Relaxed structures: Y2TeS

One point defect at a time was put into Y2TeS: S vacancy; Te interstitial. The perfect cell has 32 atoms. Its lattice was held, and the atoms relaxed.

A neutral S vacancy in Y2TeS (P63/mmc), 32-atom cell, relaxed in r2SCAN:
{"group": "P-3m1", "cell": {"a": 8.113, "c": 13.985}, "sites": [["S", "1b", 0, 0, 0.5], ["S", "3e", 0, 0.5, 0], ["S", "3f", 0, 0.5, 0.5], ["Te", "2d", "1/3", "2/3", 0.7531], ["Te", "6i", 0.1667, 0.3334, 0.2505], ["Y", "2d", "1/3", "2/3", 0.102], ["Y", "2d", "1/3", "2/3", 0.3981], ["Y", "6i", 0.1667, 0.3334, 0.6034], ["Y", "6i", 0.1674, 0.3349, 0.8972]]}

A neutral S vacancy in Y2TeS (P63/mmc), 32-atom cell, relaxed in PBEsol:
{"group": "P-3m1", "cell": {"a": 7.971, "c": 13.896}, "sites": [["S", "1b", 0, 0, 0.5], ["S", "3e", 0, 0.5, 0], ["S", "3f", 0, 0.5, 0.5], ["Te", "2d", "1/3", "2/3", 0.7529], ["Te", "6i", 0.1666, 0.3333, 0.2501], ["Y", "2d", "1/3", "2/3", 0.1025], ["Y", "2d", "1/3", "2/3", 0.3973], ["Y", "6i", 0.1666, 0.3331, 0.6038], ["Y", "6i", 0.1681, 0.3361, 0.8964]]}

A neutral Te interstitial in Y2TeS (P63/mmc), 32-atom cell, relaxed in r2SCAN:
{"group": "P3m1", "cell": {"a": 8.113, "c": 13.985}, "sites": [["S", "1c", "2/3", "1/3", 0.0089], ["S", "1c", "2/3", "1/3", 0.3381], ["S", "3d", 0.1695, 0.3389, 0.0006], ["S", "3d", 0.1697, 0.3393, 0.5037], ["Te", "1a", 0, 0, 0.7737], ["Te", "1b", "1/3", "2/3", 0.2515], ["Te", "1c", "2/3", "1/3", 0.5444], ["Te", "3d", 0.0018, 0.5009, 0.7564], ["Te", "3d", 0.2991, 0.1495, 0.2396], ["Y", "1a", 0, 0, 0.0915], ["Y", "1a", 0, 0, 0.4016], ["Y", "1b", "1/3", "2/3", 0.613], ["Y", "1b", "1/3", "2/3", 0.9], ["Y", "3d", 0.0046, 0.5023, 0.3964], ["Y", "3d", 0.2904, 0.1452, 0.6189], ["Y", "3d", 0.346, 0.173, 0.9032], ["Y", "3d", 0.5012, 0.0024, 0.107]]}

A neutral Te interstitial in Y2TeS (P63/mmc), 32-atom cell, relaxed in PBEsol:
{"group": "P3m1", "cell": {"a": 7.971, "c": 13.896}, "sites": [["S", "1c", "2/3", "1/3", 0.0086], ["S", "1c", "2/3", "1/3", 0.3399], ["S", "3d", 0.1685, 0.337, 0.5047], ["S", "3d", 0.1695, 0.3391, 0.0004], ["Te", "1a", 0, 0, 0.7732], ["Te", "1b", "1/3", "2/3", 0.2501], ["Te", "1c", "2/3", "1/3", 0.5409], ["Te", "3d", 0.0003, 0.5002, 0.756], ["Te", "3d", 0.3004, 0.1502, 0.2405], ["Y", "1a", 0, 0, 0.0913], ["Y", "1a", 0, 0, 0.4015], ["Y", "1b", "1/3", "2/3", 0.613], ["Y", "1b", "1/3", "2/3", 0.8994], ["Y", "3d", 0.0099, 0.5049, 0.3969], ["Y", "3d", 0.2924, 0.1462, 0.6193], ["Y", "3d", 0.3448, 0.1724, 0.9029], ["Y", "3d", 0.5007, 0.0014, 0.1067]]}
